Relaxed structures: Ir8Pd

Films of Ir8Pd were cut with (100) or (110) faces. Each has the bulk's composition, and bare surfaces. Indices refer to the conventional cell of the ordered crystal (I4/mmm). On the cubic axes of the simpler crystal in which Pd and Ir aren't told apart, (100) is of the type {110} and (110) is of the type {100}. The in-plane lattice was held at the bulk's, and all atoms relaxed.

The (100) surface of Ir8Pd (I4/mmm), 8.1 Å film, relaxed in r2SCAN (VASP):
18
Lattice="8.1892 0 0 0 3.854 0 0 0 19.8386" pbc="T T F"
Ir 0 0 6.645
Ir 2.684 0 6.662
Ir 5.505 0 6.662
Ir 1.355 1.927 7.835
Ir 6.835 1.927 7.835
Pd 4.095 1.927 7.875
Ir 0 0 9.209
Ir 2.704 0 9.263
Ir 5.485 0 9.263
Ir 1.39 1.927 10.575
Ir 4.095 1.927 10.629
Ir 6.799 1.927 10.575
Pd 0 0 11.964
Ir 2.74 0 12.004
Ir 5.449 0 12.004
Ir 1.411 1.927 13.176
Ir 4.095 1.927 13.194
Ir 6.778 1.927 13.176

The (100) surface of Ir8Pd (I4/mmm), 8.1 Å film, relaxed in PBEsol (VASP):
18
Lattice="8.1437 0 0 0 3.8342 0 0 0 19.8386" pbc="T T F"
Ir 0 0 6.655
Ir 2.682 0 6.676
Ir 5.462 0 6.676
Ir 1.346 1.917 7.844
Ir 6.797 1.917 7.844
Pd 4.072 1.917 7.889
Ir 0 0 9.216
Ir 2.693 0 9.273
Ir 5.451 0 9.273
Ir 1.379 1.917 10.566
Ir 4.072 1.917 10.623
Ir 6.765 1.917 10.566
Pd 0 0 11.95
Ir 2.726 0 11.995
Ir 5.418 0 11.995
Ir 1.39 1.917 13.162
Ir 4.072 1.917 13.183
Ir 6.754 1.917 13.162

The (110) surface of Ir8Pd (I4/mmm), 11.5 Å film, relaxed in r2SCAN (VASP):
18
Lattice="6.1028 0.0007 0 -1.2174 3.6567 0 0 0 22.6713" pbc="T T F"
Ir 0 0 6.607
Ir 3.684 1.226 6.589
Ir 1.202 2.431 6.589
Ir 1.869 0.622 8.405
Ir 3.016 3.035 8.405
Pd -0.609 1.828 8.487
Ir 0 0 10.409
Ir 3.637 1.211 10.374
Ir 1.249 2.447 10.374
Ir 1.857 0.618 12.298
Ir -0.609 1.828 12.262
Ir 3.028 3.039 12.298
Pd 0 0 14.184
Ir 3.625 1.207 14.267
Ir 1.261 2.451 14.267
Ir 1.811 0.603 16.082
Ir -0.609 1.828 16.064
Ir 3.075 3.055 16.082

The (110) surface of Ir8Pd (I4/mmm), 11.5 Å film, relaxed in PBEsol (VASP):
18
Lattice="6.0692 0 0 -1.2111 3.6379 0 0 0 22.6713" pbc="T T F"
Ir 0 0 6.63
Ir 3.66 1.219 6.612
Ir 1.198 2.419 6.612
Ir 1.856 0.618 8.425
Ir 3.002 3.02 8.425
Pd -0.606 1.819 8.494
Ir 0 0 10.41
Ir 3.619 1.205 10.379
Ir 1.239 2.433 10.379
Ir 1.844 0.614 12.293
Ir -0.606 1.819 12.261
Ir 3.014 3.024 12.293
Pd 0 0 14.178
Ir 3.608 1.201 14.246
Ir 1.251 2.437 14.246
Ir -0.606 1.819 16.041
Ir 1.803 0.6 16.059
Ir 3.055 3.038 16.059
